Relaxed crystal structures

Cu2SiSe2S (Cmc21), relaxed in r2SCANh:
{"group": "Cmc2_1", "cell": {"a": 11.439, "b": 6.585, "c": 6.21}, "sites": [["Cu", "8b", 0.1505, 0.1723, 0], ["Si", "4a", 0, 0.3394, 0.4852], ["Se", "8b", 0.1628, 0.1783, 0.3842], ["S", "4a", 0, 0.3507, 0.8505]]}

Cu16GeSi7Se16S8 (Pm), relaxed in r2SCANh:
{"group": "Pm", "cell": {"a": 9.066, "b": 11.455, "c": 9.083, "beta": 93.31}, "sites": [["Cu", "2c", 0, 0.1515, 0], ["Cu", "2c", 0.0754, 0.1529, 0.4189], ["Cu", "2c", 0.2505, 0.35, 0.7488], ["Cu", "2c", 0.3277, 0.349, 0.1714], ["Cu", "2c", 0.5014, 0.1529, 0.4981], ["Cu", "2c", 0.5796, 0.1508, 0.922], ["Cu", "2c", 0.7498, 0.3507, 0.2484], ["Cu", "2c", 0.8282, 0.349, 0.6721], ["Ge", "1a", 0.2537, 0, 0.76], ["Si", "1a", 0.3393, 0, 0.1747], ["Si", "1a", 0.7501, 0, 0.2616], ["Si", "1a", 0.8399, 0, 0.6697], ["Si", "1b", 0.0022, 0.5, 0.0122], ["Si", "1b", 0.0915, 0.5, 0.4227], ["Si", "1b", 0.5022, 0.5, 0.5121], ["Si", "1b", 0.5916, 0.5, 0.9229], ["Se", "2c", 0.0611, 0.3377, 0.5542], ["Se", "2c", 0.1334, 0.3374, 0.9818], ["Se", "2c", 0.3108, 0.1632, 0.3054], ["Se", "2c", 0.3895, 0.1689, 0.7311], ["Se", "2c", 0.5611, 0.3376, 0.0543], ["Se", "2c", 0.6348, 0.3382, 0.4817], ["Se", "2c", 0.8125, 0.1621, 0.8034], ["Se", "2c", 0.8803, 0.1633, 0.231], ["S", "1a", 0.0567, 0, 0.5751], ["S", "1a", 0.1612, 0, 0.9919], ["S", "1a", 0.5615, 0, 0.0851], ["S", "1a", 0.6616, 0, 0.4831], ["S", "1b", 0.3137, 0.5, 0.335], ["S", "1b", 0.415, 0.5, 0.734], ["S", "1b", 0.8136, 0.5, 0.8352], ["S", "1b", 0.915, 0.5, 0.234]]}

Cu16Si8PoSe16S7 (Pm), relaxed in r2SCANh:
{"group": "Pm", "cell": {"a": 9.104, "b": 11.502, "c": 9.164, "beta": 93.16}, "sites": [["Cu", "2c", 0, 0.1488, 0], ["Cu", "2c", 0.0645, 0.1543, 0.4194], ["Cu", "2c", 0.2467, 0.3465, 0.7492], ["Cu", "2c", 0.3229, 0.3468, 0.1754], ["Cu", "2c", 0.4935, 0.1548, 0.5055], ["Cu", "2c", 0.6091, 0.1842, 0.92], ["Cu", "2c", 0.7447, 0.3539, 0.2542], ["Cu", "2c", 0.8302, 0.3559, 0.6755], ["Si", "1a", 0.2211, 0, 0.7336], ["Si", "1a", 0.3225, 0, 0.1794], ["Si", "1a", 0.7321, 0, 0.2533], ["Si", "1a", 0.8215, 0, 0.6584], ["Si", "1b", 0.0736, 0.5, 0.4094], ["Si", "1b", 0.4819, 0.5, 0.5001], ["Si", "1b", 0.571, 0.5, 0.9102], ["Si", "1b", 0.9836, 0.5, 0.0009], ["Po", "1a", 0.4402, 0, 0.9301], ["Se", "2c", 0.0148, 0.3377, 0.8705], ["Se", "2c", 0.188, 0.163, 0.1943], ["Se", "2c", 0.2548, 0.1648, 0.6084], ["Se", "2c", 0.4392, 0.3395, 0.9411], ["Se", "2c", 0.512, 0.3383, 0.3688], ["Se", "2c", 0.6978, 0.167, 0.6814], ["Se", "2c", 0.7728, 0.1644, 0.1288], ["Se", "2c", 0.9389, 0.3408, 0.4411], ["S", "1a", 0.0059, 0, 0.833], ["S", "1a", 0.5132, 0, 0.3497], ["S", "1a", 0.9088, 0, 0.4378], ["S", "1b", 0.1606, 0.5, 0.1883], ["S", "1b", 0.2607, 0.5, 0.5876], ["S", "1b", 0.6578, 0.5, 0.6894], ["S", "1b", 0.7602, 0.5, 0.0856]]}

Cu15AuSi8Se16S8 (P1), relaxed in r2SCANh:
{"group": "P1", "cell": {"a": 9.079, "b": 11.477, "c": 9.089, "alpha": 89.96, "beta": 93.4, "gamma": 89.94}, "sites": [["Au", "1a", 0.4353, 0.1252, 0.586], ["Cu", "1a", 0.8348, 0.848, 0.6625], ["Cu", "1a", 0.4179, 0.8479, 0.5831], ["Cu", "1a", 0.8418, 0.1505, 0.6611], ["Cu", "1a", 0.1628, 0.6514, 0.8338], ["Cu", "1a", 0.5843, 0.3561, 0.9184], ["Cu", "1a", 0.1641, 0.352, 0.8336], ["Cu", "1a", 0.5846, 0.6506, 0.9127], ["Cu", "1a", 0.9152, 0.1498, 0.0853], ["Cu", "1a", 0.3357, 0.8488, 0.1611], ["Cu", "1a", 0.9124, 0.8442, 0.086], ["Cu", "1a", 0.3309, 0.1498, 0.1577], ["Cu", "1a", 0.6625, 0.6504, 0.3359], ["Cu", "1a", 0.0851, 0.3504, 0.4141], ["Cu", "1a", 0.666, 0.3546, 0.3344], ["Cu", "1a", 0.0858, 0.6513, 0.4131], ["Si", "1a", 0.0683, -0.0022, 0.4091], ["Si", "1a", 0.1584, -0.0027, 0.8229], ["Si", "1a", 0.8211, 0.5003, 0.6616], ["Si", "1a", 0.9127, 0.5005, 0.0715], ["Si", "1a", 0.5744, -0.0012, 0.9135], ["Si", "1a", 0.6636, -0.0011, 0.3183], ["Si", "1a", 0.3215, 0.5008, 0.1618], ["Si", "1a", 0.4083, 0.5011, 0.572], ["Se", "1a", 0.1024, 0.1619, 0.2824], ["Se", "1a", 0.027, 0.8356, 0.8541], ["Se", "1a", 0.1024, 0.8362, 0.2782], ["Se", "1a", 0.034, 0.1626, 0.8525], ["Se", "1a", 0.8522, 0.6621, 0.5296], ["Se", "1a", 0.7833, 0.3379, 0.1025], ["Se", "1a", 0.8515, 0.3377, 0.5306], ["Se", "1a", 0.7783, 0.6609, 0.1027], ["Se", "1a", 0.6185, 0.1655, 0.7958], ["Se", "1a", 0.5306, 0.8376, 0.3495], ["Se", "1a", 0.6029, 0.8372, 0.7805], ["Se", "1a", 0.5367, 0.1649, 0.334], ["Se", "1a", 0.3514, 0.6625, 0.0293], ["Se", "1a", 0.2797, 0.3397, 0.6021], ["Se", "1a", 0.3507, 0.3385, 0.0302], ["Se", "1a", 0.2806, 0.6648, 0.6017], ["S", "1a", 0.237, -0.0137, 0.5997], ["S", "1a", 0.848, -0.001, 0.4983], ["S", "1a", 0.9987, 0.5009, 0.8494], ["S", "1a", 0.5992, 0.5011, 0.748], ["S", "1a", 0.7537, -0.0036, 0.0995], ["S", "1a", 0.3501, -0.0014, 0.9966], ["S", "1a", 0.4975, 0.501, 0.3505], ["S", "1a", 0.1001, 0.5005, 0.2492]]}

PbCu16Si7Se16S8 (Pm), relaxed in r2SCANh:
{"group": "Pm", "cell": {"a": 9.105, "b": 11.504, "c": 9.15, "beta": 93.02}, "sites": [["Pb", "1a", 0, 0, 0], ["Cu", "2c", 0.0008, 0.3531, 0.0033], ["Cu", "2c", 0.1832, 0.1596, 0.342], ["Cu", "2c", 0.2532, 0.155, 0.7507], ["Cu", "2c", 0.422, 0.3485, 0.0784], ["Cu", "2c", 0.503, 0.3555, 0.5052], ["Cu", "2c", 0.6673, 0.1514, 0.8281], ["Cu", "2c", 0.7478, 0.1601, 0.2548], ["Cu", "2c", 0.9243, 0.3484, 0.5805], ["Si", "1a", 0.4185, 0, 0.0909], ["Si", "1a", 0.5071, 0, 0.4923], ["Si", "1a", 0.918, 0, 0.5697], ["Si", "1b", 0.158, 0.5, 0.3286], ["Si", "1b", 0.2482, 0.5, 0.7397], ["Si", "1b", 0.6588, 0.5, 0.8282], ["Si", "1b", 0.7474, 0.5, 0.2397], ["Se", "2c", 0.1171, 0.338, 0.7705], ["Se", "2c", 0.1895, 0.3386, 0.1974], ["Se", "2c", 0.3805, 0.1647, 0.5247], ["Se", "2c", 0.4358, 0.1603, 0.9513], ["Se", "2c", 0.6113, 0.341, 0.2713], ["Se", "2c", 0.6901, 0.339, 0.6963], ["Se", "2c", 0.8449, 0.186, 0.0212], ["Se", "2c", 0.9408, 0.1646, 0.4417], ["S", "1a", 0.0979, 0, 0.7357], ["S", "1a", 0.2164, 0, 0.2033], ["S", "1a", 0.5983, 0, 0.2715], ["S", "1a", 0.6952, 0, 0.6654], ["S", "1b", 0.3328, 0.5, 0.5178], ["S", "1b", 0.4367, 0.5, 0.9152], ["S", "1b", 0.832, 0.5, 0.0181], ["S", "1b", 0.9362, 0.5, 0.4158]]}

Cu16Si8OSe16S7 (Pm), relaxed in r2SCANh:
{"group": "Pm", "cell": {"a": 8.949, "b": 11.498, "c": 9.126, "beta": 93.81}, "sites": [["Cu", "2c", 0, 0.1426, 0], ["Cu", "2c", 0.0602, 0.148, 0.4035], ["Cu", "2c", 0.2321, 0.352, 0.74], ["Cu", "2c", 0.3165, 0.3482, 0.1638], ["Cu", "2c", 0.4878, 0.1538, 0.4933], ["Cu", "2c", 0.5837, 0.1917, 0.869], ["Cu", "2c", 0.7405, 0.3475, 0.241], ["Cu", "2c", 0.8196, 0.3493, 0.6632], ["Si", "1a", 0.244, 0, 0.7564], ["Si", "1a", 0.3632, 0, 0.1787], ["Si", "1a", 0.7117, 0, 0.2482], ["Si", "1a", 0.8342, 0, 0.6559], ["Si", "1b", 0.0797, 0.5, 0.4102], ["Si", "1b", 0.4913, 0.5, 0.503], ["Si", "1b", 0.579, 0.5, 0.9113], ["Si", "1b", 0.9909, 0.5, 0.0037], ["O", "1a", 0.5455, 0, 0.1544], ["Se", "2c", 0.05, 0.3366, 0.5373], ["Se", "2c", 0.1207, 0.3367, 0.9739], ["Se", "2c", 0.301, 0.1625, 0.2946], ["Se", "2c", 0.366, 0.1653, 0.7192], ["Se", "2c", 0.55, 0.3393, 0.0441], ["Se", "2c", 0.6235, 0.3379, 0.4731], ["Se", "2c", 0.821, 0.1612, 0.7928], ["Se", "2c", 0.8574, 0.1573, 0.2175], ["S", "1a", 0.0568, 0, 0.5705], ["S", "1a", 0.1754, 0, 0.9826], ["S", "1a", 0.6484, 0, 0.48], ["S", "1b", 0.3036, 0.5, 0.3233], ["S", "1b", 0.4011, 0.5, 0.7232], ["S", "1b", 0.8026, 0.5, 0.824], ["S", "1b", 0.9011, 0.5, 0.223]]}

Cu16SnSi7Se16S8 (Pm), relaxed in r2SCANh:
{"group": "Pm", "cell": {"a": 9.09, "b": 11.5, "c": 9.12, "beta": 93.19}, "sites": [["Cu", "2c", 0, 0.1515, 0], ["Cu", "2c", 0.0781, 0.1562, 0.4281], ["Cu", "2c", 0.2542, 0.349, 0.7527], ["Cu", "2c", 0.3329, 0.354, 0.1761], ["Cu", "2c", 0.5101, 0.157, 0.5105], ["Cu", "2c", 0.5835, 0.1546, 0.9234], ["Cu", "2c", 0.7537, 0.349, 0.2514], ["Cu", "2c", 0.8323, 0.3536, 0.6771], ["Sn", "1a", 0.3292, 0, 0.1679], ["Si", "1a", 0.2449, 0, 0.7449], ["Si", "1a", 0.7464, 0, 0.2582], ["Si", "1a", 0.8347, 0, 0.664], ["Si", "1b", 0.0778, 0.5, 0.4127], ["Si", "1b", 0.4892, 0.5, 0.5016], ["Si", "1b", 0.579, 0.5, 0.9122], ["Si", "1b", 0.9896, 0.5, 0.001], ["Se", "2c", 0.0205, 0.3386, 0.8693], ["Se", "2c", 0.1835, 0.1798, 0.1942], ["Se", "2c", 0.2711, 0.164, 0.6165], ["Se", "2c", 0.4478, 0.3379, 0.9428], ["Se", "2c", 0.5209, 0.3384, 0.3704], ["Se", "2c", 0.7068, 0.164, 0.6951], ["Se", "2c", 0.768, 0.1613, 0.1223], ["Se", "2c", 0.944, 0.3397, 0.4439], ["S", "1a", 0.0235, 0, 0.8391], ["S", "1a", 0.4262, 0, 0.9188], ["S", "1a", 0.5368, 0, 0.363], ["S", "1a", 0.9244, 0, 0.4428], ["S", "1b", 0.164, 0.5, 0.191], ["S", "1b", 0.2672, 0.5, 0.589], ["S", "1b", 0.6649, 0.5, 0.6907], ["S", "1b", 0.7676, 0.5, 0.0886]]}

Cu16Si8TeSe16S7 (Pm), relaxed in r2SCANh:
{"group": "Pm", "cell": {"a": 9.097, "b": 11.482, "c": 9.141, "beta": 93.25}, "sites": [["Cu", "2c", 0, 0.149, 0], ["Cu", "2c", 0.0664, 0.1534, 0.4208], ["Cu", "2c", 0.2471, 0.3475, 0.7497], ["Cu", "2c", 0.3237, 0.3478, 0.1751], ["Cu", "2c", 0.4953, 0.1536, 0.5048], ["Cu", "2c", 0.5985, 0.1743, 0.9212], ["Cu", "2c", 0.7456, 0.3528, 0.2532], ["Cu", "2c", 0.8293, 0.3546, 0.675], ["Si", "1a", 0.2236, 0, 0.7356], ["Si", "1a", 0.3219, 0, 0.1774], ["Si", "1a", 0.7331, 0, 0.2516], ["Si", "1a", 0.8214, 0, 0.659], ["Si", "1b", 0.0738, 0.5, 0.4097], ["Si", "1b", 0.4828, 0.5, 0.4998], ["Si", "1b", 0.5718, 0.5, 0.9103], ["Si", "1b", 0.9841, 0.5, 0.0005], ["Te", "1a", 0.4318, 0, 0.933], ["Se", "2c", 0.0151, 0.3375, 0.8699], ["Se", "2c", 0.1887, 0.1633, 0.1941], ["Se", "2c", 0.2574, 0.1646, 0.6101], ["Se", "2c", 0.4399, 0.3391, 0.9411], ["Se", "2c", 0.513, 0.338, 0.3686], ["Se", "2c", 0.6969, 0.1664, 0.6841], ["Se", "2c", 0.7714, 0.1642, 0.1258], ["Se", "2c", 0.9396, 0.3401, 0.441], ["S", "1a", 0.0077, 0, 0.8334], ["S", "1a", 0.5135, 0, 0.3468], ["S", "1a", 0.909, 0, 0.4381], ["S", "1b", 0.1607, 0.5, 0.1884], ["S", "1b", 0.2614, 0.5, 0.5873], ["S", "1b", 0.6586, 0.5, 0.6892], ["S", "1b", 0.761, 0.5, 0.0858]]}

AgCu15Si8Se16S8 (P1), relaxed in r2SCANh:
{"group": "P1", "cell": {"a": 9.086, "b": 11.487, "c": 9.093, "alpha": 89.95, "beta": 93.5, "gamma": 89.96}, "sites": [["Ag", "1a", 0.4211, 0.1494, 0.579], ["Cu", "1a", 0.8348, 0.8477, 0.6628], ["Cu", "1a", 0.4166, 0.8482, 0.5834], ["Cu", "1a", 0.839, 0.1489, 0.6622], ["Cu", "1a", 0.1632, 0.6515, 0.834], ["Cu", "1a", 0.5846, 0.3539, 0.9182], ["Cu", "1a", 0.1612, 0.3513, 0.8387], ["Cu", "1a", 0.5843, 0.6507, 0.9123], ["Cu", "1a", 0.9153, 0.149, 0.0856], ["Cu", "1a", 0.3358, 0.8487, 0.1617], ["Cu", "1a", 0.9132, 0.8431, 0.0858], ["Cu", "1a", 0.3317, 0.1489, 0.1582], ["Cu", "1a", 0.6618, 0.6507, 0.3363], ["Cu", "1a", 0.0809, 0.35, 0.4111], ["Cu", "1a", 0.6672, 0.356, 0.3339], ["Cu", "1a", 0.0852, 0.6513, 0.4132], ["Si", "1a", 0.0693, -0.0028, 0.4106], ["Si", "1a", 0.1588, -0.0033, 0.8228], ["Si", "1a", 0.8208, 0.5, 0.6619], ["Si", "1a", 0.9119, 0.5008, 0.0716], ["Si", "1a", 0.5749, -0.0013, 0.9133], ["Si", "1a", 0.665, -0.0013, 0.3176], ["Si", "1a", 0.3212, 0.5006, 0.1618], ["Si", "1a", 0.4092, 0.503, 0.5724], ["Se", "1a", 0.1031, 0.1612, 0.2828], ["Se", "1a", 0.0274, 0.8352, 0.854], ["Se", "1a", 0.1027, 0.8361, 0.2787], ["Se", "1a", 0.0332, 0.1616, 0.8524], ["Se", "1a", 0.8519, 0.6617, 0.5299], ["Se", "1a", 0.784, 0.3379, 0.1024], ["Se", "1a", 0.8504, 0.337, 0.5319], ["Se", "1a", 0.7776, 0.661, 0.103], ["Se", "1a", 0.6159, 0.1639, 0.7951], ["Se", "1a", 0.5306, 0.8384, 0.3506], ["Se", "1a", 0.6025, 0.8374, 0.7799], ["Se", "1a", 0.5411, 0.1648, 0.3298], ["Se", "1a", 0.3516, 0.6623, 0.0298], ["Se", "1a", 0.2721, 0.3458, 0.6039], ["Se", "1a", 0.3511, 0.3382, 0.0312], ["Se", "1a", 0.2804, 0.6656, 0.6018], ["S", "1a", 0.2385, -0.0129, 0.6004], ["S", "1a", 0.8489, -0.0017, 0.4986], ["S", "1a", 0.9981, 0.5017, 0.8501], ["S", "1a", 0.5989, 0.5003, 0.7488], ["S", "1a", 0.755, -0.0052, 0.0991], ["S", "1a", 0.3506, -0.002, 0.9967], ["S", "1a", 0.4974, 0.5008, 0.351], ["S", "1a", 0.0997, 0.501, 0.2489]]}
